Relaxed structures: β-Al0.25Ga1.75O3/β-Al1.5Ga0.5O3 on β-Al0.75Ga1.25O3(−201)

Each layer is strained to the substrate's lattice, and an alloy is one ordered cell. In a superlattice, the layers' middles were held while the interfaces relaxed.

A superlattice of the two layers (Al21Ga27O72), relaxed in r2SCAN:
120
Lattice="14.5304 0 0 0 2.991 0 5.8158 0 27.704" pbc="T T T"
Al 9.563 0 0.029
Al 2.304 1.496 0.004
Ga 12.233 1.496 0.015
Al 4.933 0 0.057
O 3.261 0 0.995
O 12.898 0 1.038
O 5.591 1.496 1.015
O 10.477 1.496 1.021
O 8.132 0 1.23
O 0.913 1.496 1.242
Ga 14.556 0 1.828
Ga 7.244 1.496 1.829
Ga 3.42 0 2.855
Ga 10.624 1.496 2.887
O 9.765 0 3.502
O 2.568 1.496 3.469
O 5.076 0 3.637
O 14.67 0 3.687
O 7.454 1.496 3.693
O 12.283 1.496 3.66
Al 8.358 0 4.71
Ga 12.925 0 4.7
Ga 1.097 1.496 4.723
Ga 5.712 1.496 4.681
O 6.7 0 5.7
O 8.983 1.496 5.685
O 13.889 1.496 5.738
O 1.746 0 5.752
O 4.257 1.496 5.942
O 11.471 0 5.963
Ga 3.389 0 6.545
Ga 10.596 1.496 6.553
Ga 6.819 0 7.559
Ga 14.014 1.496 7.599
O 13.154 0 8.211
O 5.956 1.496 8.162
O 8.473 0 8.341
O 3.531 0 8.399
O 10.841 1.496 8.41
O 15.676 1.496 8.368
Al 11.744 0 9.413
Ga 16.315 0 9.41
Ga 4.49 1.496 9.426
Ga 9.106 1.496 9.394
O 10.087 0 10.409
O 2.748 1.496 10.439
O 12.368 1.496 10.388
O 5.138 0 10.456
O 7.643 1.496 10.629
O 14.86 0 10.67
Ga 6.785 0 11.241
Ga 13.98 1.496 11.249
Ga 10.174 0 12.269
Ga 2.882 1.496 12.296
O 16.543 0 12.906
O 9.297 1.496 12.858
O 4.566 1.496 13.031
O 6.985 0 13.092
O 11.826 0 13.066
O 14.201 1.496 13.11
Ga 5.237 0 14.055
Al 15.108 0 14.095
Al 7.908 1.496 14.1
Ga 12.465 1.496 14.115
O 8.586 0 15.04
O 13.465 0 15.135
O 6.241 1.496 15.073
O 15.756 1.496 15.054
O 3.759 0 15.292
O 10.947 1.496 15.324
Al 10.152 0 15.838
Ga 17.393 1.496 15.849
Al 13.565 0 16.931
Ga 6.303 1.496 16.934
O 12.742 1.496 17.421
O 5.39 0 17.496
O 10.321 0 17.63
O 15.146 0 17.724
O 7.982 1.496 17.674
O 17.514 1.496 17.711
Al 8.659 0 18.617
Al 11.295 1.496 18.63
Al 3.937 0 18.678
Al 15.835 1.496 18.67
O 11.987 0 19.569
O 4.616 1.496 19.619
O 9.607 1.496 19.59
O 16.805 0 19.664
O 7.203 0 19.796
O 14.383 1.496 19.859
Al 13.571 0 20.359
Ga 6.293 1.496 20.362
Al 16.947 0 21.462
Ga 9.695 1.496 21.458
O 8.784 0 22.024
O 16.135 1.496 21.962
O 13.713 0 22.156
O 6.38 1.496 22.23
O 11.371 1.496 22.201
O 18.531 0 22.251
Al 12.05 0 23.142
Al 7.332 0 23.209
Al 14.684 1.496 23.162
Al 19.223 1.496 23.191
O 15.376 0 24.099
O 12.999 1.496 24.124
O 5.671 0 24.193
O 8.013 1.496 24.15
O 10.596 0 24.323
O 17.778 1.496 24.406
Al 16.954 0 24.898
Ga 9.691 1.496 24.899
Al 5.847 0 25.989
Ga 13.073 1.496 25.997
O 19.579 1.496 26.501
O 12.171 0 26.561
O 17.036 0 26.698
O 7.431 0 26.769
O 9.801 1.496 26.763
O 14.723 1.496 26.778
